Relaxed structures from a DFT study of Ta on Al's site in YAl3N4 (Cm)

They can include metastable forms and reference structures, such as a clean host or a free molecule. Learned potentials proposed many of the starting structures, and made any amorphous part.

A periodic cell (Al26N36TaY9, atomic moments summing to 1.3 μB), relaxed in r2SCAN:
72
Lattice="0 -9.8123 0 9.1326 0 5.0285 -8.6343 -4.9061 5.0669" pbc="T T T"
N 0.142 -8.206 1.314
N 0.138 -4.887 1.298
N 0.127 -1.644 1.296
Al 1.824 -8.178 2.085
Al 1.818 -4.916 2.079
Al 1.82 -1.624 2.073
Al -1.342 -8.21 2.417
Al -1.345 -4.877 2.4
Al -1.355 -1.636 2.414
Al 4.517 -3.294 2.493
Al 4.512 -9.821 2.564
N -1.326 -6.539 3.334
N -1.225 -9.825 3.421
N -1.232 -3.261 3.397
N 4.612 -8.16 3.505
N 4.643 -4.919 3.482
N 4.616 -1.678 3.495
N 1.219 -8.159 3.921
N 1.232 -4.914 3.926
N 1.268 -1.607 3.913
N -4.558 -13.06 4.045
N -4.604 -9.848 3.998
N -4.716 -6.55 3.988
N 7.159 -6.543 3.96
N 7.012 -9.828 4.055
Al 0.375 -9.803 4.435
Al 0.293 -6.542 4.35
Al 0.387 -3.238 4.377
Al -5.505 -11.456 4.525
Al 6.234 -8.169 4.513
Al 6.278 -4.9 4.463
Al 6.228 -1.663 4.516
Al -5.466 -8.29 4.643
Al -5.461 -4.804 4.658
Y 3.133 -11.471 5.111
Y -2.687 -9.868 5.053
Y 3.1 -8.149 5.095
Y -2.692 -6.538 5.098
Y 3.139 -4.919 5.093
Y -2.619 -3.291 5.112
N -0.242 -6.601 6.216
N 3.352 -9.799 6.405
N -2.694 -8.223 6.387
N 3.535 -6.537 6.397
N 0.157 -3.149 6.381
N -2.591 -11.469 6.457
N -5.838 -11.449 6.536
N 0.085 -9.783 6.537
N 6.044 -8.201 6.522
N -2.661 -4.918 6.517
N 6.054 -4.874 6.488
N 3.356 -3.299 6.452
N 5.99 -1.653 6.528
N -5.844 -8.193 6.57
N -5.815 -4.897 6.591
Al 5.059 -9.818 7.139
Al -0.965 -8.19 7.103
Al 5.242 -6.538 7.103
Al -0.871 -11.411 7.161
Ta -0.728 -4.927 7.172
Al 5.067 -3.277 7.174
Al 1.897 -9.8 7.538
Al -4.095 -11.454 7.551
Al 1.868 -3.271 7.571
Al 2.685 -6.544 7.97
N 2.023 -11.43 8.51
N 2.12 -8.208 8.563
N 2.152 -4.889 8.575
N -1.488 -8.169 8.98
Y 0.478 -8.165 10.021
Y 0.446 -4.912 10.014
Y 0.475 -11.464 10.079

A periodic cell (Al26N36TaY9, charge -1, atomic moments summing to 0.7 μB), relaxed in r2SCAN:
72
Lattice="0 -9.8123 0 9.1326 0 5.0285 -8.6343 -4.9061 5.0669" pbc="T T T"
N 0.129 -4.782 1.209
N 0.14 -8.177 1.258
N 0.132 -1.585 1.251
Al 1.822 -8.137 2.034
Al 1.851 -4.801 1.952
Al 1.835 -1.575 2.014
Al -1.375 -8.151 2.333
Al -1.383 -4.818 2.297
Al -1.346 -1.583 2.382
N -1.292 -6.477 3.165
N -1.235 -9.75 3.381
N 4.625 -8.15 3.429
N 4.629 -4.934 3.422
N -1.245 -3.211 3.361
N 4.635 -1.638 3.448
N 1.307 -4.753 3.751
N 1.235 -11.344 3.869
N 1.22 -8.051 3.902
N -4.556 -9.833 3.971
N 7.036 -9.816 4.016
N -4.602 -6.509 3.986
N 7.02 -3.344 4.034
N -4.592 -3.245 3.965
Al 0.285 -6.31 4.232
Al 0.384 -3.202 4.343
Al 0.368 -9.712 4.395
Al -5.49 -11.436 4.478
Al 6.242 -8.178 4.462
Al 6.221 -4.952 4.492
Al -5.474 -4.867 4.525
Al 6.226 -1.646 4.505
Al -5.413 -8.192 4.552
Y 3.121 -11.453 5.021
Y 3.128 -8.156 5.044
Y -2.594 -6.541 4.99
Y 3.107 -4.928 5.038
Y -2.67 -3.311 5.038
Y -2.655 -9.815 5.055
N 3.373 -3.278 6.348
N -2.58 -11.48 6.389
N 3.344 -9.818 6.359
N -2.576 -8.155 6.401
N 3.357 -6.554 6.413
N 0.184 -3.175 6.419
N -5.847 -11.406 6.463
N 5.972 -8.171 6.476
N -5.773 -8.118 6.501
N -5.805 -4.859 6.524
N -2.596 -4.944 6.451
N 5.964 -4.896 6.473
N 5.995 -1.623 6.509
N 0.079 -9.791 6.553
Ta -0.642 -5.1 6.987
Al -0.872 -11.447 7.14
Al 5.051 -9.803 7.112
Al 5.074 -6.53 7.137
Al 5.06 -3.259 7.109
Al -0.958 -8.257 7.293
Al -4.099 -11.447 7.482
Al 1.916 -9.812 7.525
Al -4.066 -8.167 7.526
N 0.172 -6.77 7.542
Al -4.083 -4.902 7.547
Al 1.945 -3.253 7.5
Al 2.054 -6.598 7.708
N 2.033 -11.452 8.474
N 2.097 -4.857 8.502
N 2.187 -8.276 8.578
N -1.464 -11.467 9.007
Y 0.453 -8.068 9.908
Y 0.427 -4.872 9.954
Y 0.499 -11.402 10.058

A periodic cell (Al26N36TaY9, charge -1, atomic moments summing to 1.7 μB), relaxed in r2SCAN:
72
Lattice="0 -9.8123 0 9.1326 0 5.0285 -8.6343 -4.9061 5.0669" pbc="T T T"
N 0.131 -4.834 1.206
N 0.148 -8.153 1.298
N 0.14 -1.615 1.283
Al 1.853 -4.826 1.946
Al 1.851 -8.142 2.028
Al 1.852 -1.585 2.02
Al -1.383 -8.168 2.347
Al -1.389 -4.838 2.292
Al -1.365 -1.598 2.375
N -1.292 -6.493 3.211
N -1.249 -3.239 3.313
N -1.237 -9.771 3.379
N 4.643 -8.148 3.44
N 4.611 -4.907 3.445
N 4.641 -1.633 3.461
N 1.293 -4.775 3.761
N 1.268 -11.341 3.856
N 1.238 -8.077 3.89
N -4.587 -9.832 3.96
N -4.554 -6.539 4.002
N -4.542 -3.259 3.999
N 7.05 -3.335 4.026
N 7.086 -9.823 4.064
Al 0.36 -6.384 4.084
Al 0.375 -3.172 4.305
Al 0.37 -9.74 4.398
Al -5.486 -11.46 4.465
Al -5.434 -8.19 4.529
Al 6.255 -8.167 4.476
Al -5.435 -4.882 4.532
Al 6.215 -4.939 4.49
Al 6.236 -1.655 4.511
Y -2.683 -9.787 5.038
Y 3.14 -8.168 5.046
Y -2.585 -6.494 5.041
Y 3.094 -4.932 5.072
Y -2.579 -3.264 5.078
Y 3.124 -1.667 5.054
N 0.088 -12.859 6.259
N -2.627 -11.414 6.402
N 3.34 -9.822 6.361
N -2.592 -8.14 6.399
N 3.364 -6.571 6.418
N 3.337 -3.299 6.401
N -5.84 -11.415 6.472
N 0.076 -9.764 6.536
N 5.981 -8.176 6.478
N -5.785 -8.129 6.495
N -5.791 -4.867 6.53
N -2.568 -4.899 6.485
N 5.962 -4.908 6.476
N 5.976 -1.636 6.501
Al -0.898 -11.388 7.1
Al 5.043 -9.813 7.111
Al 5.074 -6.543 7.146
Al 5.042 -3.273 7.141
Ta -0.631 -4.943 7.178
Al -0.959 -8.241 7.274
N 0.15 -6.743 7.279
Al -4.111 -11.428 7.499
Al 1.904 -9.821 7.519
Al -4.076 -8.161 7.528
Al 1.827 -3.307 7.496
Al -4.081 -4.897 7.556
Al 2.005 -6.592 7.663
N 2.033 -11.47 8.457
N 2.127 -4.917 8.549
N 2.143 -8.26 8.556
N -1.487 -11.446 8.992
Y 0.461 -8.094 9.948
Y 0.505 -14.683 10.032
Y 0.483 -11.434 10.015

A periodic cell (Al26N36TaY9, charge +2), relaxed in r2SCAN:
72
Lattice="0 -9.8123 0 9.1326 0 5.0285 -8.6343 -4.9061 5.0669" pbc="T T T"
Y -0.014 -6.531 0.017
Y 0.023 -9.822 0.085
N 0.134 -4.882 1.334
N 0.145 -8.161 1.363
N 0.144 -1.675 1.354
Al 1.834 -8.146 2.116
Al 1.822 -4.914 2.098
Al 1.838 -1.658 2.11
Al -1.35 -8.199 2.447
Al -1.347 -4.883 2.432
Al -1.353 -1.642 2.445
Al 4.504 -9.795 2.51
N -1.213 -9.826 3.421
N -1.335 -6.545 3.386
N -1.244 -3.261 3.447
N 4.697 -1.624 3.435
N 4.678 -8.182 3.473
N 4.67 -4.911 3.474
N 1.212 -4.924 3.949
N -4.653 -13.07 3.985
N -4.611 -9.842 3.995
N 1.239 -8.162 3.958
N -4.77 -6.527 3.97
N 7.183 -6.549 3.963
N 1.28 -1.634 3.964
N 7.198 -0.031 3.987
Al 0.299 -6.557 4.38
Al 0.388 -3.259 4.402
Al -5.532 -11.436 4.517
Al 0.385 -9.813 4.46
Al 6.272 -8.144 4.509
Al 6.29 -4.907 4.473
Al 6.274 -1.694 4.5
Al -5.497 -8.287 4.632
Al -5.527 -4.812 4.609
Y -2.738 -13.031 5.035
Y -2.688 -9.849 5.045
Y 3.2 -11.453 5.066
Y 3.147 -8.165 5.081
Y -2.758 -6.544 5.07
Y 3.133 -4.931 5.059
N -0.241 -6.589 6.289
N -2.581 -11.461 6.431
N 3.346 -9.811 6.403
N -2.674 -8.2 6.369
N 3.506 -6.539 6.381
N 3.359 -3.292 6.393
N -5.831 -11.445 6.544
N 0.076 -9.8 6.529
N 6.051 -8.209 6.497
N -2.6 -4.853 6.454
N 6.057 -4.877 6.497
N 0.106 -3.243 6.503
N 6.01 -1.647 6.497
N -5.832 -8.194 6.583
N -5.834 -4.893 6.563
Al 5.051 -9.821 7.139
Al -0.964 -8.221 7.112
Al 5.212 -6.535 7.078
Al 5.06 -3.282 7.126
Al -0.889 -11.398 7.176
Ta -0.81 -4.943 7.155
Al -4.072 -11.441 7.54
Al 1.875 -9.807 7.517
Al -4.091 -8.197 7.545
Al 1.955 -3.254 7.557
Al 2.626 -6.56 7.936
N 1.993 -11.441 8.503
N 2.002 -4.893 8.539
N 2.084 -8.218 8.558
N -1.466 -8.184 8.98
Y 0.479 -8.178 10.052

A periodic cell (Al26N36TaY9, charge -2, atomic moments summing to 1.2 μB), relaxed in r2SCAN:
72
Lattice="0 -9.8123 0 9.1326 0 5.0285 -8.6343 -4.9061 5.0669" pbc="T T T"
N 0.136 -8.212 1.225
N 0.133 -4.803 1.19
N 0.133 -1.596 1.221
Al 1.842 -4.811 1.949
Al 1.81 -8.158 2.022
Al 1.821 -1.587 2.005
Al -1.365 -8.16 2.315
Al -1.365 -4.826 2.294
Al -1.338 -1.579 2.361
N -1.282 -6.492 3.15
N -1.244 -3.199 3.318
N -1.231 -9.754 3.369
N 4.609 -8.147 3.435
N 4.607 -4.947 3.436
N 4.609 -1.645 3.465
N 1.3 -4.767 3.744
N 1.221 -11.36 3.858
N 1.222 -8.069 3.879
N -4.538 -9.828 3.975
N 7.012 -9.793 4.019
N -4.606 -6.51 3.988
N 6.983 -3.343 4.03
N -4.555 -3.24 3.977
Al 0.267 -6.32 4.27
Al 0.373 -9.718 4.38
Al 0.358 -3.234 4.357
Al -5.464 -11.436 4.482
Al 6.235 -8.168 4.457
Al 6.209 -4.951 4.496
Al -5.451 -4.854 4.538
Al 6.217 -1.635 4.495
Al -5.406 -8.191 4.562
Y 3.096 -11.454 5.028
Y 3.114 -8.148 5.045
Y -2.583 -6.536 4.984
Y -2.636 -9.828 5.059
Y 3.081 -4.928 5.053
Y -2.613 -3.337 5.051
N 0.222 -12.934 6.431
N -2.578 -11.485 6.401
N 3.35 -9.811 6.354
N -2.599 -8.166 6.402
N 3.354 -6.552 6.424
N 3.392 -3.273 6.354
N -5.85 -11.418 6.457
N 5.967 -8.165 6.48
N -5.774 -8.126 6.509
N -2.646 -4.965 6.466
N -5.811 -4.87 6.53
N 5.969 -4.897 6.479
N 5.997 -1.612 6.506
N 0.084 -9.761 6.552
Ta -0.642 -5.117 6.887
Al -0.865 -11.428 7.146
Al 5.056 -9.8 7.11
Al 5.073 -6.526 7.142
Al 5.079 -3.255 7.117
Al -0.957 -8.184 7.283
Al -4.108 -11.452 7.481
Al 1.927 -9.798 7.527
Al -4.071 -8.176 7.539
Al 1.956 -3.231 7.5
Al -4.104 -4.911 7.558
N 0.177 -6.733 7.729
Al 2.056 -6.578 7.735
N 2.06 -11.435 8.477
N 2.132 -4.82 8.51
N 2.205 -8.278 8.583
N -1.465 -11.454 9.012
Y 0.433 -8.082 9.872
Y 0.411 -4.91 9.888
Y 0.508 -11.422 10.048

A periodic cell (Al26N36TaY9, charge -2), relaxed in r2SCAN:
72
Lattice="0 -9.8123 0 9.1326 0 5.0285 -8.6343 -4.9061 5.0669" pbc="T T T"
N 0.145 -8.183 1.236
N 0.122 -4.802 1.176
N 0.133 -1.597 1.237
Al 1.836 -4.797 1.932
Al 1.827 -8.148 2.015
Al 1.841 -1.57 1.991
Al -1.341 -8.143 2.346
Al -1.346 -4.829 2.317
Al -1.348 -1.58 2.366
N -1.244 -6.477 3.215
N -1.222 -9.754 3.38
N 4.622 -8.149 3.426
N -1.249 -3.198 3.356
N 4.638 -1.64 3.429
N 4.566 -4.945 3.469
N 1.275 -4.711 3.702
N 1.251 -11.328 3.851
N 1.239 -8.072 3.871
N 7.149 -6.552 3.939
N -4.561 -9.828 3.962
N -4.565 -6.506 4.009
N -4.589 -3.246 3.965
N 7.008 -9.799 4.052
N 6.972 -3.376 4.072
Al 0.345 -6.301 4.315
Al 0.388 -3.168 4.313
Al 0.383 -9.707 4.381
Al -5.488 -11.437 4.47
Al -5.417 -8.171 4.525
Al 6.239 -8.172 4.472
Al 6.177 -4.967 4.531
Al -5.472 -4.878 4.503
Al 6.231 -1.644 4.491
Y -2.656 -9.814 5.045
Y 3.13 -8.149 5.041
Y -2.562 -6.547 5.022
Y -2.661 -3.31 5.047
Y 3.135 -1.649 5.006
Y 2.998 -4.956 5.104
N 3.353 -9.823 6.342
N 3.383 -3.277 6.347
N 0.182 -12.939 6.391
N -2.606 -11.463 6.395
N -2.603 -8.184 6.421
N 3.425 -6.587 6.438
N -2.544 -4.935 6.445
N -5.851 -11.406 6.452
N 6 -8.167 6.502
N -5.781 -8.119 6.48
N -5.786 -4.861 6.503
N 5.989 -4.905 6.514
N 5.991 -1.623 6.513
N 0.07 -9.771 6.562
Ta -0.529 -5.131 6.947
Al -0.891 -11.436 7.134
Al 5.059 -9.799 7.106
Al 5.067 -3.268 7.112
Al 5.106 -6.534 7.165
Al -1.003 -8.259 7.336
Al -4.121 -11.436 7.496
Al 1.921 -9.805 7.513
Al -4.092 -8.191 7.541
Al -4.04 -4.9 7.539
Al 1.93 -3.248 7.478
Al 1.982 -6.578 7.61
N 0.081 -6.789 7.743
N 2.038 -11.447 8.46
N 2.19 -8.257 8.536
N 2.09 -4.858 8.473
Y 0.445 -8.071 9.875
Y 0.409 -4.886 9.919
Y 0.488 -11.413 10.031

A periodic cell (Al26N36TaY9, charge +1, atomic moments summing to 0.7 μB), relaxed in r2SCAN:
72
Lattice="0 -9.8123 0 9.1326 0 5.0285 -8.6343 -4.9061 5.0669" pbc="T T T"
Y -0.012 -6.54 0.015
N 0.14 -8.198 1.324
N 0.139 -4.874 1.321
N 0.129 -1.65 1.321
Al 1.824 -8.174 2.094
Al 1.824 -4.908 2.091
Al 1.819 -1.643 2.094
Al -1.352 -8.203 2.423
Al -1.346 -4.871 2.417
Al -1.35 -1.634 2.441
Al 4.484 -9.826 2.551
N -1.327 -6.54 3.335
N -1.221 -9.816 3.423
N -1.235 -3.254 3.435
N 4.624 -8.175 3.491
N 4.662 -4.926 3.469
N 4.641 -1.667 3.484
N 1.231 -8.167 3.93
N 1.228 -4.921 3.942
N 1.264 -1.627 3.947
N -4.602 -13.059 4.019
N -4.606 -9.835 3.999
N 7.1 -9.8 3.98
N -4.747 -6.526 3.98
N 7.18 -6.54 3.969
Al 0.296 -6.556 4.341
Al 0.376 -9.806 4.45
Al 0.387 -3.261 4.41
Al -5.51 -11.438 4.531
Al 6.245 -8.153 4.494
Al 6.286 -4.897 4.464
Al 6.252 -1.655 4.494
Al -5.482 -8.279 4.638
Al -5.494 -4.803 4.642
Y 9.091 -0.016 5.016
Y 3.159 -11.448 5.095
Y -2.688 -9.889 5.053
Y 3.114 -8.142 5.097
Y -2.721 -6.566 5.071
Y 3.15 -4.91 5.072
Y -2.675 -3.32 5.099
N -0.257 -6.635 6.208
N -2.577 -11.503 6.447
N 3.349 -9.792 6.409
N -2.697 -8.236 6.371
N 3.518 -6.517 6.391
N 3.388 -3.281 6.418
N 0.193 -13.007 6.528
N -5.839 -11.447 6.54
N 0.082 -9.8 6.537
N 6.042 -8.2 6.503
N -2.682 -4.955 6.512
N 6.062 -4.863 6.488
N 6.016 -1.63 6.511
N -5.841 -8.189 6.578
N -5.84 -4.901 6.581
Al 5.056 -9.808 7.14
Al -0.978 -8.222 7.098
Al 5.228 -6.525 7.087
Ta -0.759 -4.962 7.074
Al -0.876 -11.413 7.181
Al 5.087 -3.263 7.151
Al -4.084 -11.46 7.544
Al 1.889 -9.793 7.535
Al 1.971 -13.049 7.57
Al -4.106 -8.202 7.553
Al 2.656 -6.534 7.957
N 2.018 -11.421 8.522
N 2.097 -8.197 8.562
N 2.063 -4.866 8.561
N -1.48 -8.165 8.972
Y 0.472 -8.168 10.037

A periodic cell (Al53N72TaY18, charge +2), relaxed in r2SCAN:
144
Lattice="-6.4205 -3.2708 -10.0826 -5.9223 -11.4476 0.0128 -11.8446 6.5415 0.0256" pbc="T T T"
Y -12.341 -4.921 -10.067
Y -18.3 -3.261 -10.053
Y -6.446 -3.253 -10.075
Y -18.221 -9.814 -10.03
Y -18.259 0.003 -10.045
N -15.762 -9.851 -8.838
N -12.05 -9.815 -8.767
N -12.267 -0.038 -8.75
N -12.178 -13.057 -8.715
N -12.154 -6.562 -8.72
N -18.094 -4.917 -8.72
N -12.193 -3.288 -8.719
N -18.103 -1.641 -8.707
N -18.113 1.652 -8.714
N -21.357 -8.168 -8.575
N -9.464 -8.163 -8.604
N -18.09 -8.124 -8.638
N -15.41 -6.513 -8.624
N -21.305 -4.922 -8.571
N -9.514 -4.901 -8.61
N -15.438 -3.266 -8.594
N -9.524 -1.63 -8.611
N -15.465 0.005 -8.594
Al -10.344 -9.809 -8.078
Ta -16.312 -8.201 -7.952
Al -10.448 -6.54 -7.985
Al -16.412 -4.844 -7.96
Al -10.487 -3.277 -7.986
Al -16.411 -1.631 -7.964
Al -10.564 -0.065 -8.022
Al -16.419 1.635 -7.967
Al -22.323 -6.53 -7.949
Al -19.662 -8.169 -7.567
Al -13.571 -6.514 -7.569
Al -19.563 -4.918 -7.587
Al -7.747 -4.897 -7.63
Al -13.675 -3.263 -7.612
Al -19.566 -1.626 -7.586
Al -7.741 -1.634 -7.623
Al -13.72 -0.009 -7.62
Al -12.926 -9.83 -7.203
N -13.475 -11.487 -6.569
N -13.548 -8.158 -6.601
N -19.435 -6.556 -6.601
N -7.624 -6.53 -6.649
N -13.547 -4.898 -6.619
N -19.498 -3.279 -6.6
N -7.616 -3.263 -6.644
N -13.576 -1.634 -6.623
N -13.542 1.646 -6.634
N -11.224 -9.801 -6.16
N -16.937 -8.208 -6.052
N -11.045 -6.512 -6.101
N -16.974 -4.904 -6.097
N -11.054 -3.253 -6.116
N -5.08 -1.665 -6.101
N -16.997 -1.642 -6.1
N -11.075 -0.003 -6.146
N -16.973 1.628 -6.1
Al -6.021 -6.54 -5.614
Al -11.935 -4.87 -5.587
Al -17.883 -3.264 -5.562
Al -6.009 -3.289 -5.608
Al -11.963 -1.638 -5.603
Al -11.968 1.583 -5.555
Al -11.922 -11.571 -5.475
Al -11.931 -8.069 -5.492
Al -17.864 -6.505 -5.535
Y -9.227 -9.825 -5.085
Y -9.144 -0.002 -5.067
Y -9.1 -6.525 -5.029
Y -15.041 -4.894 -4.998
Y -9.121 -3.255 -5.039
Y -15.075 -1.629 -5.009
Y -15.055 1.631 -5.008
Y -15.002 4.887 -4.987
Y -14.986 -8.174 -4.914
N -9.008 -11.423 -3.702
N -9.031 -8.21 -3.731
N -9.011 -4.886 -3.686
N -14.94 -3.259 -3.657
N -9.005 -1.615 -3.687
N -14.943 0.003 -3.654
N -8.998 1.592 -3.671
N -12.291 -8.173 -3.558
N -14.916 -6.512 -3.625
N -6.355 -6.546 -3.581
N -12.274 -4.882 -3.574
N -6.332 -3.272 -3.574
N -12.265 -1.625 -3.567
N -12.25 1.624 -3.559
N -14.917 3.252 -3.644
N -18.18 -6.538 -3.55
N -18.174 -3.272 -3.544
N -6.309 -0.02 -3.54
Al -7.315 -8.195 -2.977
Al -7.297 -4.903 -2.962
Al -7.304 -11.424 -2.945
Al -13.208 -6.506 -2.886
Al -13.232 -3.252 -2.937
Al -7.299 -1.642 -2.941
Al -13.236 -0.004 -2.923
Al -7.298 1.604 -2.924
Al -13.211 3.26 -2.912
Al -10.504 -8.193 -2.601
Al -10.52 -4.891 -2.618
Al -4.566 -3.273 -2.577
Al -10.502 -1.617 -2.593
Al -4.541 -0.008 -2.569
Al -10.48 1.622 -2.555
Al -16.414 -6.531 -2.538
Al -16.418 -3.267 -2.546
Al -16.427 0.001 -2.546
N -10.429 -6.543 -1.673
N -10.383 -9.808 -1.597
N -16.291 -4.904 -1.556
N -4.464 -4.9 -1.577
N -10.391 -3.263 -1.601
N -4.427 -1.637 -1.594
N -10.377 -0.009 -1.572
N -10.353 3.271 -1.592
N -16.316 -1.636 -1.549
N -7.904 -8.174 -1.124
N -7.897 -4.914 -1.102
N -13.797 -3.264 -1.067
N -7.855 -1.638 -1.081
N -13.802 -0.001 -1.062
N -1.949 0.012 -1.097
N -7.881 1.626 -1.078
N -13.767 3.27 -1.055
N -13.751 -6.527 -1.025
Al -8.808 -6.554 -0.689
Al -8.749 -3.26 -0.656
Al -8.77 -9.809 -0.579
Al -2.828 -4.895 -0.579
Al -14.689 -1.634 -0.552
Al -2.814 -1.636 -0.571
Al -8.761 -0.008 -0.557
Al -8.739 3.278 -0.551
Al -14.675 -4.905 -0.543
Y -5.998 -8.169 0.008
Y -5.981 -4.915 0.014
Y -11.886 -3.251 -0.002
Y -5.961 1.599 -0.005

A periodic cell (Al53N72TaY18), relaxed in r2SCAN:
144
Lattice="-6.4205 -3.2708 -10.0826 -5.9223 -11.4476 0.0128 -11.8446 6.5415 0.0256" pbc="T T T"
Y -12.405 -11.432 -10.064
Y -12.371 -4.922 -10.055
Y -18.168 -9.778 -10.04
Y -24.158 -8.169 -10.033
Y -12.389 -8.176 -10.036
Y -18.206 -6.654 -10.026
Y -18.238 -0.028 -10.049
N -15.716 -9.91 -8.9
N -12.283 -0.025 -8.753
N -12.177 -13.056 -8.714
N -12.025 -9.813 -8.75
N -12.11 -6.545 -8.701
N -18.059 -4.983 -8.704
N -12.179 -3.273 -8.731
N -18.09 -1.69 -8.725
N -18.117 1.627 -8.722
N -21.409 -8.184 -8.566
N -9.445 -8.169 -8.594
N -21.297 -4.93 -8.579
N -9.495 -4.895 -8.59
N -15.422 -3.271 -8.601
N -9.515 -1.623 -8.595
N -15.477 -0.01 -8.61
N -18.245 -8.226 -8.54
N -15.268 -6.448 -8.544
Al -10.32 -9.82 -8.065
Ta -16.25 -8.2 -8.14
Al -10.417 -6.534 -7.963
Al -10.477 -3.264 -7.985
Al -16.397 -1.652 -7.975
Al -10.57 -0.035 -8.034
Al -16.423 1.622 -7.963
Al -22.317 -6.54 -7.939
Al -16.369 -4.878 -7.946
Al -19.554 -4.942 -7.593
Al -7.737 -4.903 -7.627
Al -13.655 -3.264 -7.61
Al -19.546 -1.646 -7.597
Al -7.734 -1.628 -7.618
Al -13.733 -0.006 -7.618
Al -19.712 -8.201 -7.504
Al -13.537 -6.502 -7.541
Al -12.891 -9.815 -7.177
N -7.607 -6.55 -6.658
N -13.447 -11.484 -6.559
N -13.416 -8.134 -6.562
N -19.526 -6.524 -6.569
N -13.5 -4.873 -6.596
N -19.469 -3.289 -6.615
N -7.611 -3.266 -6.643
N -13.574 -1.642 -6.632
N -13.654 1.587 -6.569
N -11.103 0.024 -6.156
N -11.172 -9.825 -6.146
N -17.112 -8.166 -6.057
N -10.989 -6.495 -6.075
N -16.963 -4.912 -6.083
N -11.039 -3.231 -6.116
N -16.972 -1.651 -6.102
N -5.087 -1.676 -6.093
N -16.995 1.619 -6.101
Al -17.905 -6.535 -5.558
Al -11.905 -4.859 -5.571
Al -17.857 -3.284 -5.569
Al -6.012 -3.292 -5.605
Al -11.962 -1.616 -5.613
Al -17.853 -0.018 -5.595
Al -12.017 1.641 -5.585
Al -11.908 -11.573 -5.461
Al -11.883 -8.065 -5.459
Y -9.181 -9.854 -5.085
Y -15.098 -8.181 -5.112
Y -9.16 0.029 -5.105
Y -9.055 -6.535 -5.01
Y -15.018 -4.911 -4.998
Y -9.113 -3.241 -5.037
Y -3.186 -1.658 -4.965
Y -15.045 -1.643 -5
Y -15.113 1.618 -4.948
N -8.995 -11.422 -3.661
N -8.993 -8.239 -3.738
N -14.903 -6.586 -3.689
N -8.971 -4.875 -3.7
N -8.988 -1.575 -3.719
N -9 1.65 -3.738
N -6.331 -6.557 -3.58
N -12.259 -4.895 -3.582
N -14.906 -3.275 -3.647
N -6.31 -3.266 -3.565
N -12.262 -1.616 -3.582
N -14.935 -0.027 -3.624
N -14.911 3.249 -3.603
N -12.229 -8.19 -3.538
N -18.184 -6.532 -3.517
N -18.148 -3.284 -3.539
N -6.294 -0.014 -3.526
N -12.255 1.627 -3.535
Al -7.288 -8.214 -2.972
Al -7.269 -4.9 -2.957
Al -7.309 1.634 -2.964
Al -13.202 -6.55 -2.914
Al -19.127 -4.898 -2.896
Al -13.194 -3.263 -2.914
Al -7.302 -1.633 -2.94
Al -13.217 0.001 -2.915
Al -13.197 3.262 -2.898
Al -10.469 -8.205 -2.603
Al -16.386 -6.553 -2.568
Al -10.496 -4.892 -2.635
Al -10.49 -1.606 -2.618
Al -10.466 1.641 -2.588
Al -16.387 -3.287 -2.541
Al -4.555 -3.271 -2.539
Al -16.41 -0.023 -2.519
Al -4.534 0.001 -2.541
N -10.387 -6.551 -1.732
N -10.386 -3.239 -1.676
N -10.35 -9.806 -1.57
N -16.248 -4.926 -1.569
N -4.454 -4.915 -1.554
N -4.422 -1.633 -1.557
N -10.363 0.008 -1.599
N -10.34 3.27 -1.595
N -16.289 -1.663 -1.53
N -7.874 -8.18 -1.132
N -7.851 -4.918 -1.115
N -7.87 -1.658 -1.091
N -1.916 0.01 -1.065
N -7.878 1.622 -1.108
N -13.73 -6.545 -1.047
N -13.739 -3.285 -1.045
N -13.781 -0.011 -1.045
N -13.761 3.267 -1.03
Al -8.801 -6.541 -0.703
Al -8.741 -9.805 -0.558
Al -2.807 -4.908 -0.56
Al -8.788 -3.31 -0.634
Al -8.751 -0.014 -0.581
Al -8.724 3.279 -0.565
Al -14.631 -4.921 -0.536
Al -14.647 -1.666 -0.537
Al -2.797 -1.634 -0.539
Y -11.843 -0.066 0.024
Y -5.965 1.621 -0.015
